Relaxed surfaces of PdMo2 (C2/m)

Miller indices refer to the conventional cell with roughly a = 4.4 Å, b = 3.1 Å, c = 19.9 Å, beta = 91.2°. A slab's termination, or an adsorbate's site, needn't be the most stable one. Unless it was free, the lattice is the bulk crystal's, which may come from another functional.

A (001) slab (6 Mo and 3 Pd atoms), relaxed in r2SCAN with the first 5 atoms held:
9
Lattice="2.7249 0 0 0.9175 2.5658 0 0 0 32.1914" pbc="T T F"
Pd 0.125 0.088 6.09
Pd 2.201 1.55 8.303
Mo 0.784 0.552 10.418
Mo 2.586 1.821 12.622
Mo 0.754 0.531 14.854
Mo 2.569 1.81 17.082
Mo 0.737 0.519 19.314
Mo 2.541 1.79 21.512
Pd 1.159 0.816 23.636

A (001) slab with F added as an adsorbate (1 F, 36 Mo and 18 Pd atoms), relaxed in r2SCAN with the first 30 atoms held:
55
Lattice="-3.6147 5.1315 0 -6.3673 -2.5658 0 0 0 32.1914" pbc="T T F"
Pd -6.242 -2.478 6.09
Pd -8.05 0.088 6.09
Pd -5.325 0.088 6.09
Pd -2.6 0.088 6.09
Pd -7.132 2.654 6.09
Pd -4.407 2.654 6.09
Pd -6.891 -1.015 8.303
Pd -4.166 -1.015 8.303
Pd -8.699 1.55 8.303
Pd -5.974 1.55 8.303
Pd -3.249 1.55 8.303
Pd -5.056 4.116 8.303
Mo -5.583 -2.014 10.418
Mo -7.391 0.552 10.418
Mo -4.666 0.552 10.418
Mo -1.941 0.552 10.418
Mo -6.473 3.118 10.418
Mo -3.748 3.118 10.418
Mo -6.506 -0.744 12.622
Mo -3.782 -0.744 12.622
Mo -8.314 1.821 12.622
Mo -5.589 1.821 12.622
Mo -2.864 1.821 12.622
Mo -4.671 4.387 12.622
Mo -5.613 -2.035 14.854
Mo -7.421 0.531 14.854
Mo -4.696 0.531 14.854
Mo -1.971 0.531 14.854
Mo -6.503 3.097 14.854
Mo -3.778 3.097 14.854
Mo -6.521 -0.754 17.082
Mo -3.795 -0.754 17.085
Mo -8.329 1.811 17.085
Mo -5.6 1.813 17.081
Mo -2.877 1.812 17.087
Mo -4.685 4.378 17.082
Mo -5.627 -2.042 19.307
Mo -7.42 0.529 19.313
Mo -4.71 0.524 19.31
Mo -1.974 0.528 19.311
Mo -6.513 3.089 19.309
Mo -3.793 3.09 19.32
Mo -6.551 -0.75 21.536
Mo -3.836 -0.786 21.464
Mo -8.355 1.772 21.515
Mo -2.916 1.785 21.506
Mo -4.704 4.366 21.522
Mo -5.609 1.819 21.562
Pd -5.203 -1.783 23.613
Pd -4.275 0.762 23.624
Pd -7.014 0.866 23.648
Pd -1.559 0.869 23.626
Pd -3.375 3.348 23.623
Pd -6.115 3.45 23.638
F -3.868 -0.788 25.263

A (001) slab with F added as an adsorbate (1 F, 36 Mo and 18 Pd atoms), relaxed in r2SCAN with the first 30 atoms held:
55
Lattice="-3.6147 5.1315 0 -6.3673 -2.5658 0 0 0 32.1914" pbc="T T F"
Pd -6.242 -2.478 6.09
Pd -8.05 0.088 6.09
Pd -5.325 0.088 6.09
Pd -2.6 0.088 6.09
Pd -7.132 2.654 6.09
Pd -4.407 2.654 6.09
Pd -6.891 -1.015 8.303
Pd -4.166 -1.015 8.303
Pd -8.699 1.55 8.303
Pd -5.974 1.55 8.303
Pd -3.249 1.55 8.303
Pd -5.056 4.116 8.303
Mo -5.583 -2.014 10.418
Mo -7.391 0.552 10.418
Mo -4.666 0.552 10.418
Mo -1.941 0.552 10.418
Mo -6.473 3.118 10.418
Mo -3.748 3.118 10.418
Mo -6.506 -0.744 12.622
Mo -3.782 -0.744 12.622
Mo -8.314 1.821 12.622
Mo -5.589 1.821 12.622
Mo -2.864 1.821 12.622
Mo -4.671 4.387 12.622
Mo -5.613 -2.035 14.854
Mo -7.421 0.531 14.854
Mo -4.696 0.531 14.854
Mo -1.971 0.531 14.854
Mo -6.503 3.097 14.854
Mo -3.778 3.097 14.854
Mo -6.517 -0.753 17.087
Mo -3.795 -0.754 17.084
Mo -8.326 1.812 17.083
Mo -5.603 1.811 17.086
Mo -2.877 1.812 17.082
Mo -4.683 4.379 17.087
Mo -5.616 -2.037 19.315
Mo -7.436 0.521 19.319
Mo -4.694 0.532 19.321
Mo -1.979 0.524 19.306
Mo -6.513 3.09 19.31
Mo -3.787 3.092 19.31
Mo -6.557 -0.765 21.509
Mo -3.82 -0.767 21.529
Mo -8.344 1.789 21.516
Mo -5.63 1.792 21.516
Mo -4.72 4.355 21.49
Mo -2.888 1.806 21.568
Pd -5.202 -1.732 23.615
Pd -7 0.818 23.634
Pd -4.281 0.842 23.641
Pd -1.543 0.807 23.639
Pd -6.084 3.375 23.62
Pd -3.367 3.418 23.642
F -3.741 5.049 25.251
